Crystal record: TlSb2O4Br (P4/mmm)

This crystal was modelled from InSb2O4Br (P4/mmm; itself a constructed crystal) by replacing In by Tl.

The geometry is from HSE06 (VASP, 520 eV cutoff) under symmetry constraints. Single-point runs followed with G0W0@PBE (ABINIT). Values from r2SCAN (VASP) follow a separate relaxation.

Computing times, on virtual CPUs of a shared Intel Xeon server
Method | k-points | One run
HSE06 (VASP) | 4×4×2 | not given
r2SCAN (VASP) | 7×7×3 | not given
r2SCAN+D4 (VASP) | 7×7×3 | not given
TASK (VASP) | 7×7×3 | not given
M11 (VASP) | 4×4×2 | not given
G0W0@PBE (ABINIT) | 3×3×1 | 22 min on 8 CPUs
evGW0@r2SCAN (VASP) | 4×4×2 | not given
HSE06+BSE (VASP) | 8×8×4 | not given
One run is the wall time to compute the 8-atom cell from scratch, at fixed geometry with those k-points, plus any analysis of its bands, orbitals and charges, which differs between methods. Semilocal runs correct the energies, forces and stresses of HSE06 (VASP) for a coarse k-mesh, and a single run's time leaves them out. The time of a method with +BSE in its name includes its semilocal bands and screening, but not the run whose gap it borrows.

The G0W0@PBE k-mesh misses a band edge, which was reached by a step of 0.56 eV along the r2SCAN bands. Spin-orbit coupling is left out of the properties listed below, though the crystal holds Sb and Tl. The formation energy's elemental references include the Br2 molecule. Optical values are for the mean permittivity over polarisations, from direct transitions, broadened by 0.1 eV or more, and lack excitons, local fields and phonons. They have a k-mesh of their own (18×18×8), which can leave them a few per cent off. For G0W0@PBE they come from the transitions of r2SCAN, all moved by the difference between the direct gaps, which can jump by a few tenths of an eV where that gap changes its k-point or its bands. For HSE06 they come from its own bands, often on a coarser mesh. The onset of absorption is not the band gap. In tests on known crystals, it was typically 23% too low in PBEsol and 8% too low in r2SCAN, but 9% too high with the hybrid HSE06. The HSE06 k-mesh is coarse, which can put its gap about 0.05 eV off.

The crystal is tetragonal (P4/mmm). Its primitive cell in fractional coordinates:
a, b, c = 3.768, 3.768, 9.133 Å; α, β, γ = 90°, 90°, 90°
O 0 0.5 0.1551
O 0 0.5 0.8449
O 0.5 0 0.1551
O 0.5 0 0.8449
Br 0 0 0.5
Tl 0 0 0
Sb 0.5 0.5 0.2691
Sb 0.5 0.5 0.7309

Method | Band gap (eV) | Formation energy (eV/atom) | Volume per atom (Å³) | Onset of strong absorption (10 per μm), in eV
HSE06 | 1.62 | −1.000 | 16.21 | 3.15
G0W0@PBE | 1.67 | n/a | n/a | 2.80
r2SCAN | 1.12 | −1.176 | 16.38 | 2.39

In HSE06 the gap is indirect; the valence edge is mainly O p, Sb s and Br p. The self-consistent evGW0@r2SCAN in the program VASP gives a band gap of 1.83 eV. M11 typically makes a semiconductor's gap 4.2 eV too wide. The hybrid M11 in the program VASP disagrees on the band gap, giving 6.37 eV. Local-orbital vdW-DF in the program SIESTA disagrees on the volume per atom, giving 18.37 Å³.

At 0 K, PBEsol in the program VASP finds no imaginary vibration at the zone centre.